Relaxed structures from a DFT study of these cases:
- the Si-F pair (Si on Cu's site and F on Cu's site) in Cu (Fm-3m); 108-site supercell
- Si on Cu's site in Cu (Fm-3m); 108-site supercell
- F on Cu's site in Cu (Fm-3m); 108-site supercell

They can include metastable forms, forms that only their symmetry keeps from distorting, and reference structures, such as a clean host or a free molecule. Many lattices were held, and may come from another functional. Learned potentials proposed many of the starting structures, and made any amorphous part.

A supercell with Si in place of Cu and F in place of Cu (106 Cu, 1 F and 1 Si atoms), relaxed in r2SCAN:
108
Lattice="0 0 10.7158 10.7158 0 0 0 10.7158 0" pbc="T T T"
Cu 3.556 0.002 0
Cu 1.785 1.792 0.002
Cu 5.378 1.767 0.009
Cu 8.905 1.77 0.001
Cu 3.581 3.558 0.005
Cu 7.145 3.61 0.029
Cu 10.705 3.559 0.004
Cu 1.786 5.35 0.002
Cu 5.354 5.361 0.006
Cu 8.935 5.361 0.004
Cu 0.003 7.143 0.005
Cu 3.569 7.143 0.006
Cu 7.144 7.134 0.005
Cu 1.786 8.923 0.004
Cu 5.354 8.926 0.01
Cu 8.935 8.927 0.009
Si 7.146 10.683 0.032
Cu 0.005 1.783 1.793
Cu 3.566 1.783 1.794
Cu 7.144 1.772 1.768
Cu 1.785 3.57 1.782
Cu 5.355 3.566 1.789
Cu 8.933 3.565 1.787
Cu 0.004 5.355 1.784
Cu 3.567 5.355 1.786
Cu 7.144 5.374 1.804
Cu 1.785 7.139 1.791
Cu 5.349 7.144 1.791
Cu 8.938 7.144 1.79
Cu 0.006 8.928 1.788
Cu 3.565 8.927 1.789
Cu 7.144 8.93 1.786
Cu 1.786 10.714 1.793
Cu 5.354 10.708 1.79
Cu 8.934 10.709 1.788
Cu 1.786 1.785 3.576
Cu 5.355 1.784 3.565
Cu 8.933 1.784 3.563
Cu 0.005 3.574 3.568
Cu 3.566 3.574 3.569
Cu 7.144 3.57 3.562
Cu 1.785 5.357 3.572
Cu 5.351 5.359 3.569
Cu 8.937 5.359 3.568
Cu 0.007 7.141 3.574
Cu 3.565 7.141 3.575
Cu 7.144 7.148 3.568
Cu 1.785 8.926 3.577
Cu 5.349 8.925 3.571
Cu 8.939 8.925 3.57
Cu 0.003 10.711 3.571
Cu 3.569 10.711 3.572
Cu 7.144 10.711 3.581
Cu 0.009 1.785 5.348
Cu 7.146 1.789 5.332
Cu 5.35 3.573 5.348
Cu 8.94 3.572 5.345
Cu 7.145 5.375 5.34
Cu 7.144 8.912 5.341
Cu 3.564 1.785 5.35
Cu 1.785 3.572 5.358
Cu 0.004 5.36 5.355
Cu 3.567 5.359 5.357
Cu 1.785 7.144 5.358
Cu 5.352 7.146 5.357
Cu 8.937 7.146 5.355
Cu 0.004 8.931 5.359
Cu 3.567 8.93 5.36
Cu 1.786 10.715 5.365
Cu 5.354 10.71 5.353
Cu 8.935 10.712 5.354
Cu 1.785 1.785 7.145
Cu 5.318 1.77 7.109
Cu 8.965 1.775 7.117
Cu 0 3.574 7.144
Cu 3.57 3.574 7.145
Cu 7.153 3.648 7.072
Cu 1.785 5.358 7.145
Cu 5.35 5.368 7.144
Cu 8.941 5.37 7.143
Cu 0.006 7.147 7.141
Cu 3.567 7.146 7.142
Cu 7.145 7.152 7.146
Cu 1.786 8.932 7.146
Cu 5.355 8.927 7.15
Cu 8.934 8.927 7.15
Cu 7.146 10.68 7.104
Cu 3.58 10.71 7.157
Cu 10.707 10.711 7.157
F 7.076 2.099 8.528
Cu 1.785 0 8.926
Cu 3.577 1.781 8.937
Cu 10.707 1.783 8.935
Cu 1.785 3.572 8.932
Cu 5.327 3.604 8.947
Cu 8.96 3.601 8.942
Cu 0.01 5.368 8.932
Cu 3.565 5.366 8.932
Cu 7.145 5.379 8.928
Cu 1.787 7.14 8.932
Cu 5.356 7.151 8.933
Cu 8.933 7.152 8.932
Cu 0.007 8.922 8.934
Cu 3.565 8.921 8.935
Cu 7.145 8.947 8.945
Cu 8.911 10.71 8.948
Cu 5.373 10.703 8.951
Cu 0.014 0.003 10.714

A supercell with Si in place of Cu and F in place of Cu (106 Cu, 1 F and 1 Si atoms), relaxed in r2SCAN:
108
Lattice="0 0 10.7158 10.7158 0 0 0 10.7158 0" pbc="T T T"
Si 7.108 0 0.001
Cu 10.711 0 0.001
Cu 1.761 1.831 0.005
Cu 5.375 1.793 0.001
Cu 8.91 1.776 0.002
Cu 3.578 3.571 0.001
Cu 7.156 3.604 0.003
Cu 10.703 3.57 0.001
Cu 1.78 5.358 0
Cu 5.353 5.358 0.002
Cu 8.945 5.358 0.003
Cu 3.578 7.145 0.001
Cu 7.156 7.112 0.003
Cu 10.703 7.146 0.001
Cu 1.761 8.885 0.005
Cu 5.375 8.923 0.001
Cu 8.91 8.94 0.002
Cu 1.769 0 1.827
Cu 5.367 0 1.787
Cu 8.909 0 1.777
Cu 3.584 1.809 1.81
Cu 7.139 1.781 1.784
Cu 10.71 1.782 1.786
Cu 1.788 3.574 1.791
Cu 5.359 3.572 1.787
Cu 8.93 3.569 1.792
Cu 0 5.358 1.789
Cu 3.57 5.358 1.79
Cu 7.148 5.358 1.798
Cu 1.788 7.142 1.791
Cu 5.359 7.144 1.787
Cu 8.93 7.147 1.792
Cu 3.584 8.907 1.81
Cu 7.139 8.934 1.784
Cu 10.71 8.934 1.786
Cu 3.578 0 3.568
Cu 7.154 0 3.602
Cu 10.704 0 3.572
Cu 1.788 1.789 3.574
Cu 5.36 1.786 3.571
Cu 8.929 1.789 3.57
Cu 0 3.573 3.573
Cu 3.573 3.585 3.585
Cu 7.146 3.571 3.572
Cu 1.783 5.358 3.573
Cu 5.363 5.358 3.573
Cu 8.933 5.358 3.576
Cu 0 7.143 3.573
Cu 3.573 7.13 3.585
Cu 7.146 7.145 3.572
Cu 1.788 8.927 3.574
Cu 5.36 8.93 3.571
Cu 8.929 8.927 3.57
Cu 1.781 0 5.358
Cu 5.355 0 5.357
Cu 8.943 0 5.358
Cu -0.001 1.789 5.356
Cu 3.572 1.79 5.357
Cu 7.148 1.796 5.357
Cu 1.784 3.574 5.356
Cu 5.364 3.573 5.357
Cu 8.932 3.576 5.357
Cu 3.575 5.358 5.359
Cu 7.151 5.358 5.357
Cu 10.714 5.358 5.357
Cu 1.784 7.141 5.356
Cu 5.364 7.142 5.357
Cu 8.932 7.14 5.357
Cu -0.001 8.927 5.356
Cu 3.572 8.926 5.357
Cu 7.148 8.92 5.357
Cu 3.58 0 7.141
Cu 7.158 0 7.113
Cu 10.701 0 7.143
Cu 1.787 1.793 7.139
Cu 5.363 1.786 7.144
Cu 8.928 1.792 7.145
Cu 3.574 3.584 7.131
Cu 7.146 3.573 7.144
Cu 10.715 3.575 7.141
Cu 1.784 5.358 7.141
Cu 5.364 5.358 7.142
Cu 8.932 5.358 7.14
Cu 3.574 7.132 7.131
Cu 7.146 7.143 7.144
Cu 10.715 7.141 7.141
Cu 1.787 8.923 7.139
Cu 5.363 8.93 7.144
Cu 8.928 8.924 7.145
Cu 1.749 0 8.872
Cu 5.382 0 8.922
Cu 8.91 0 8.941
Cu 3.589 1.813 8.903
Cu 7.143 1.785 8.935
Cu 10.706 1.787 8.931
Cu 1.787 3.574 8.925
Cu 5.362 3.573 8.931
Cu 8.928 3.572 8.927
Cu 0 5.358 8.928
Cu 3.571 5.358 8.927
Cu 7.148 5.358 8.922
Cu 1.787 7.142 8.925
Cu 5.362 7.143 8.931
Cu 8.928 7.144 8.927
Cu 3.589 8.903 8.903
Cu 7.143 8.931 8.935
Cu 10.706 8.928 8.931
F 3.139 0 10.61

A supercell with Si in place of Cu and F in place of Cu (106 Cu, 1 F and 1 Si atoms), relaxed in r2SCAN:
108
Lattice="0 0 10.7158 10.7158 0 0 0 10.7158 0" pbc="T T T"
Cu 0.023 0 0.002
Cu 3.547 -0.001 0.001
Si 7.151 -0.001 0.006
Cu 1.795 1.795 0.01
Cu 5.348 1.783 0.013
Cu 8.927 1.78 0
Cu 3.57 3.573 0
Cu 7.145 3.595 0.004
Cu 5.347 5.358 0
Cu 8.941 5.37 0.012
Cu 0.002 7.144 0.001
Cu 3.575 7.148 0.002
Cu 7.142 7.123 0.001
Cu 1.785 8.92 0.001
Cu 5.364 8.941 -0.001
Cu 8.93 8.918 0.016
Cu 8.923 -0.001 1.778
Cu 0.004 1.787 1.785
Cu 3.574 1.788 1.791
Cu 7.142 1.78 1.779
Cu 1.785 3.576 1.786
Cu 5.353 3.576 1.787
Cu 8.936 3.572 1.787
Cu 0.007 5.357 1.787
Cu 3.568 5.362 1.786
Cu 7.141 5.361 1.793
Cu 1.79 7.141 1.787
Cu 5.353 7.147 1.785
Cu 8.933 7.143 1.792
Cu 0.004 8.926 1.789
Cu 3.573 8.925 1.785
Cu 7.141 8.931 1.779
Cu 1.787 10.712 1.794
Cu 5.361 10.713 1.777
Cu -0.001 0 3.566
Cu 1.795 1.785 3.564
Cu 5.349 1.788 3.563
Cu 8.936 1.787 3.56
Cu 0.006 3.571 3.575
Cu 3.567 3.577 3.573
Cu 7.144 3.574 3.563
Cu 1.786 5.358 3.573
Cu 5.353 5.361 3.572
Cu 8.934 5.367 3.564
Cu 0.007 7.141 3.575
Cu 3.569 7.141 3.572
Cu 7.143 7.146 3.568
Cu 1.787 8.927 3.573
Cu 5.354 8.927 3.566
Cu 8.934 8.921 3.562
Cu 3.572 10.713 3.568
Cu 7.144 10.709 3.591
Cu 0.019 1.787 5.342
Cu 7.105 1.797 5.305
Cu 8.941 3.599 5.327
Cu 8.952 10.689 5.33
Cu 1.783 0 5.361
Cu 3.565 1.786 5.357
Cu 1.783 3.572 5.362
Cu 5.352 3.577 5.359
Cu 0.005 5.354 5.363
Cu 3.568 5.36 5.357
Cu 7.146 5.359 5.356
Cu 1.786 7.141 5.357
Cu 5.357 7.143 5.355
Cu 8.934 7.141 5.358
Cu 0.006 8.929 5.361
Cu 3.569 8.928 5.354
Cu 7.144 8.919 5.357
Cu 5.345 10.713 5.36
F 8.558 1.741 7.001
Cu 1.774 1.787 7.142
Cu 5.341 1.788 7.148
Cu 0.003 3.573 7.143
Cu 3.568 3.578 7.142
Cu 7.127 3.601 7.148
Cu 1.794 5.365 7.144
Cu 5.354 5.365 7.142
Cu 8.936 5.355 7.143
Cu 0.008 7.142 7.142
Cu 3.576 7.142 7.142
Cu 7.146 7.147 7.149
Cu 1.796 8.921 7.141
Cu 5.349 8.923 7.149
Cu 8.937 8.93 7.147
Cu 3.569 10.714 7.147
Cu 7.122 10.681 7.13
Cu 0.005 10.712 7.15
Cu 1.782 0.003 8.921
Cu 5.36 0.004 8.936
Cu 0.006 1.79 8.939
Cu 3.568 1.788 8.93
Cu 1.783 3.571 8.925
Cu 5.358 3.568 8.928
Cu 0.003 5.357 8.925
Cu 3.571 5.359 8.931
Cu 7.149 5.357 8.925
Cu 1.788 7.144 8.93
Cu 5.359 7.147 8.934
Cu 8.934 7.146 8.928
Cu 0.002 8.928 8.927
Cu 3.572 8.93 8.934
Cu 7.149 8.939 8.941
Cu 7.124 1.783 8.979
Cu 8.939 3.588 8.954
Cu 8.94 10.697 8.964
Cu 0.002 3.57 10.713
Cu 1.786 5.359 10.714

A supercell with Si in place of Cu and F in place of Cu (106 Cu, 1 F and 1 Si atoms), relaxed in r2SCAN:
108
Lattice="0 0 10.7158 10.7158 0 0 0 10.7158 0" pbc="T T T"
Cu 0.038 0.019 0
Cu 3.543 0 0
Si 7.053 0.091 0
Cu 1.792 1.808 0
Cu 5.318 1.826 0
Cu 8.921 1.78 0
Cu 3.558 3.586 0
Cu 7.144 3.601 0
Cu 10.706 3.577 0
Cu 1.78 5.364 0
Cu 5.336 5.352 0
Cu 8.933 5.376 0
Cu 7.125 7.106 0
Cu 3.567 7.154 0
Cu 10.69 7.17 0
Cu 1.768 8.927 0
Cu 5.364 8.939 0
F 8.323 9.536 0
Cu 0.007 1.797 1.788
Cu 3.571 1.787 1.789
Cu 7.154 1.766 1.774
Cu 1.785 3.578 1.785
Cu 5.357 3.573 1.789
Cu 8.931 3.575 1.783
Cu 3.566 5.359 1.785
Cu 7.145 5.36 1.795
Cu 10.715 5.365 1.779
Cu 1.779 7.145 1.779
Cu 5.347 7.137 1.788
Cu 8.927 7.138 1.797
Cu 0.006 8.933 1.797
Cu 3.569 8.929 1.783
Cu 1.784 10.715 1.795
Cu 5.378 10.705 1.774
Cu 8.977 0.05 1.894
Cu 7.094 8.883 1.894
Cu 3.574 0.003 3.563
Cu 7.144 0 3.607
Cu 1.792 1.792 3.573
Cu 5.356 1.788 3.564
Cu 8.936 1.815 3.598
Cu 0.01 3.579 3.571
Cu 3.569 3.575 3.573
Cu 7.141 3.57 3.563
Cu 8.938 5.344 3.579
Cu 1.786 5.358 3.567
Cu 5.352 5.352 3.573
Cu 0.004 7.139 3.566
Cu 3.565 7.134 3.571
Cu 7.146 7.12 3.595
Cu 1.8 8.921 3.579
Cu 5.328 8.923 3.598
Cu 8.942 8.918 3.586
Cu 0.024 10.714 3.595
Cu 1.802 0 5.358
Cu 5.343 0.007 5.358
Cu 8.944 0.001 5.358
Cu 0.015 1.797 5.358
Cu 3.573 1.79 5.358
Cu 7.137 1.801 5.358
Cu 1.793 3.575 5.358
Cu 5.354 3.57 5.358
Cu 8.936 3.58 5.358
Cu 7.144 5.342 5.358
Cu 0.011 5.356 5.358
Cu 3.569 5.351 5.358
Cu 1.788 7.133 5.358
Cu 5.347 7.129 5.358
Cu 8.943 7.129 5.358
Cu 0.015 8.917 5.358
Cu 3.564 8.924 5.358
Cu 7.143 8.916 5.358
Cu 7.144 0 7.109
Cu 1.792 1.792 7.143
Cu 8.936 1.815 7.117
Cu 0.01 3.579 7.145
Cu 3.569 3.575 7.143
Cu 8.938 5.344 7.137
Cu 1.786 5.358 7.148
Cu 5.352 5.352 7.143
Cu 0.004 7.139 7.15
Cu 3.565 7.134 7.145
Cu 7.146 7.12 7.121
Cu 1.8 8.921 7.137
Cu 5.328 8.923 7.117
Cu 8.942 8.918 7.13
Cu 0.024 10.714 7.121
Cu 3.574 0.003 7.153
Cu 5.356 1.788 7.151
Cu 7.141 3.57 7.153
Cu 8.977 0.05 8.821
Cu 7.094 8.883 8.821
Cu 0.007 1.797 8.927
Cu 3.571 1.787 8.927
Cu 7.154 1.766 8.942
Cu 1.785 3.578 8.931
Cu 5.357 3.573 8.927
Cu 8.931 3.575 8.933
Cu 3.566 5.359 8.931
Cu 7.145 5.36 8.921
Cu 10.715 5.365 8.937
Cu 1.779 7.145 8.937
Cu 5.347 7.137 8.927
Cu 8.927 7.138 8.919
Cu 0.006 8.933 8.919
Cu 3.569 8.929 8.933
Cu 1.784 10.715 8.921
Cu 5.378 10.705 8.942
